Relaxed surfaces of Ru3Ti2Ga2 (I4/mmm)

Miller indices refer to the conventional cell with roughly a = 3.1 Å, c = 20.5 Å. A slab's termination, or an adsorbate's site, needn't be the most stable one. Unless it was free, the lattice is the bulk crystal's, which may come from another functional.

A (001) slab (2 Ga, 3 Ru and 2 Ti atoms), relaxed in RPBE:
7
Lattice="3.1502 0 0 0 3.1502 0 0 0 23.5793" pbc="T T F"
Ga 0 0 7.359
Ru 1.575 1.575 8.717
Ti 0 0 10.253
Ru 1.575 1.575 11.79
Ti 0 0 13.326
Ru 1.575 1.575 14.862
Ga 0 0 16.22

A (001) slab with H added as an adsorbate (8 Ga, 1 H, 12 Ru and 8 Ti atoms), relaxed in RPBE with the first 16 atoms held:
29
Lattice="6.3004 0 0 0 6.3004 0 0 0 23.5793" pbc="T T F"
Ga 0 0 6.109
Ga 3.15 0 6.109
Ga 0 3.15 6.109
Ga 3.15 3.15 6.109
Ru 1.575 1.575 7.467
Ru 4.725 1.575 7.467
Ru 1.575 4.725 7.467
Ru 4.725 4.725 7.467
Ti 0 0 9.003
Ti 3.15 0 9.003
Ti 0 3.15 9.003
Ti 3.15 3.15 9.003
Ru 1.575 1.575 10.54
Ru 4.725 1.575 10.54
Ru 1.575 4.725 10.54
Ru 4.725 4.725 10.54
Ti 0 0 12.136
Ti 3.15 0 12.084
Ti 0 3.15 12.084
Ti 3.15 3.15 12.08
Ru 1.563 1.563 13.601
Ru 4.737 1.563 13.6
Ru 1.563 4.737 13.6
Ru 4.737 4.737 13.6
Ga 3.15 3.15 14.946
Ga 3.15 -0.001 14.954
Ga -0.001 3.15 14.954
Ga 0 0 15.229
H 0 0 16.806

A (001) slab with H added as an adsorbate (8 Ga, 1 H, 12 Ru and 8 Ti atoms), relaxed in RPBE with the first 16 atoms held:
29
Lattice="6.3004 0 0 0 6.3004 0 0 0 23.5793" pbc="T T F"
Ga 0 0 6.109
Ga 3.15 0 6.109
Ga 0 3.15 6.109
Ga 3.15 3.15 6.109
Ru 1.575 1.575 7.467
Ru 4.725 1.575 7.467
Ru 1.575 4.725 7.467
Ru 4.725 4.725 7.467
Ti 0 0 9.003
Ti 3.15 0 9.003
Ti 0 3.15 9.003
Ti 3.15 3.15 9.003
Ru 1.575 1.575 10.54
Ru 4.725 1.575 10.54
Ru 1.575 4.725 10.54
Ru 4.725 4.725 10.54
Ti 0.006 0.006 12.062
Ti 3.144 0.006 12.062
Ti 0.006 3.144 12.062
Ti 3.144 3.144 12.062
Ru 4.725 4.725 13.511
Ru 4.725 1.575 13.631
Ru 1.575 4.725 13.631
Ru 1.575 1.575 13.776
Ga 3.225 3.225 14.963
Ga 6.226 3.225 14.963
Ga 3.225 6.226 14.963
Ga 6.226 6.226 14.963
H 1.575 1.575 15.44

A (001) slab with CO added as an adsorbate (1 C, 8 Ga, 1 O, 12 Ru and 8 Ti atoms), relaxed in RPBE with the first 16 atoms held:
30
Lattice="6.3004 0 0 0 6.3004 0 0 0 23.5793" pbc="T T F"
Ga 0 0 6.109
Ga 3.15 0 6.109
Ga 0 3.15 6.109
Ga 3.15 3.15 6.109
Ru 1.575 1.575 7.467
Ru 4.725 1.575 7.467
Ru 1.575 4.725 7.467
Ru 4.725 4.725 7.467
Ti 0 0 9.003
Ti 3.15 0 9.003
Ti 0 3.15 9.003
Ti 3.15 3.15 9.003
Ru 1.575 1.575 10.54
Ru 4.725 1.575 10.54
Ru 1.575 4.725 10.54
Ru 4.725 4.725 10.54
Ti 0 0 12.089
Ti 3.15 0 12.076
Ti 0 3.15 12.076
Ti 3.15 3.15 12.079
Ru 1.565 1.564 13.61
Ru 4.736 1.564 13.61
Ru 1.565 4.735 13.61
Ru 4.736 4.735 13.61
Ga 0 0 15.031
Ga 3.151 3.149 14.957
Ga 0 3.15 14.964
Ga 3.15 6.3 14.964
C 0.004 6.292 17.106
O 0.007 6.286 18.261

A (001) slab with CO added as an adsorbate (1 C, 8 Ga, 1 O, 12 Ru and 8 Ti atoms), relaxed in RPBE with the first 16 atoms held:
30
Lattice="6.3004 0 0 0 6.3004 0 0 0 23.5793" pbc="T T F"
Ga 0 0 6.109
Ga 3.15 0 6.109
Ga 0 3.15 6.109
Ga 3.15 3.15 6.109
Ru 1.575 1.575 7.467
Ru 4.725 1.575 7.467
Ru 1.575 4.725 7.467
Ru 4.725 4.725 7.467
Ti 0 0 9.003
Ti 3.15 0 9.003
Ti 0 3.15 9.003
Ti 3.15 3.15 9.003
Ru 1.575 1.575 10.54
Ru 4.725 1.575 10.54
Ru 1.575 4.725 10.54
Ru 4.725 4.725 10.54
Ti 0.041 0.041 12.08
Ti 3.109 0.041 12.08
Ti 0.041 3.109 12.08
Ti 3.109 3.109 12.08
Ru 4.725 1.575 13.556
Ru 1.575 4.725 13.556
Ru 4.725 4.725 13.554
Ga 3.278 3.278 14.99
Ga 6.173 3.278 14.99
Ga 3.278 6.173 14.99
Ga 6.173 6.173 14.99
Ru 1.575 1.575 15.112
C 1.575 1.575 16.971
O 1.575 1.575 18.141
